Relaxed crystal structures

ZnNiO2 (R-3m), relaxed in HSE06:
{"group": "R-3m", "cell": {"a": 2.99, "c": 14.625}, "sites": [["Zn", "3a", 0, 0, 0], ["Ni", "3b", 0, 0, 0.5], ["O", "6c", 0, 0, 0.2484]]}

MgNiO2 (R-3m), relaxed in HSE06:
{"group": "R-3m", "cell": {"a": 2.972, "c": 14.386}, "sites": [["Mg", "3a", 0, 0, 0], ["Ni", "3b", 0, 0, 0.5], ["O", "6c", 0, 0, 0.2507]]}

NaCoO2 (R-3m), relaxed in HSE06:
{"group": "R-3m", "cell": {"a": 2.868, "c": 15.592}, "sites": [["Na", "3a", 0, 0, 0], ["Co", "3b", 0, 0, 0.5], ["O", "6c", 0, 0, 0.2296]]}

NaRhO2 (R-3m), relaxed in HSE06:
{"group": "R-3m", "cell": {"a": 3.093, "c": 15.478}, "sites": [["Na", "3a", 0, 0, 0], ["Rh", "3b", 0, 0, 0.5], ["O", "6c", 0, 0, 0.2326]]}

NaCrO2 (R-3m), relaxed in HSE06:
{"group": "R-3m", "cell": {"a": 2.968, "c": 15.94}, "sites": [["Na", "3a", 0, 0, 0], ["Cr", "3b", 0, 0, 0.5], ["O", "6c", 0, 0, 0.2323]]}

MgTiO2 (R-3m), relaxed in HSE06:
{"group": "R-3m", "cell": {"a": 2.954, "c": 15.46}, "sites": [["Mg", "3a", 0, 0, 0], ["Ti", "3b", 0, 0, 0.5], ["O", "6c", 0, 0, 0.2564]]}

MgVO2 (Fd-3m), relaxed in HSE06:
{"group": "Fd-3m", "origin": 2, "cell": {"a": 8.501}, "sites": [["Mg", "16c", 0, 0, 0], ["V", "16d", 0.5, 0.5, 0.5], ["O", "32e", 0.2463, 0.2463, 0.2463]]}

MgVO2 (I41/amd), relaxed in HSE06:
{"group": "I4_1/amd", "origin": 2, "cell": {"a": 4.274, "c": 8.435}, "sites": [["Mg", "4a", 0, 0.75, 0.125], ["V", "4b", 0, 0.25, 0.375], ["O", "8e", 0, 0.25, 0.1189]]}
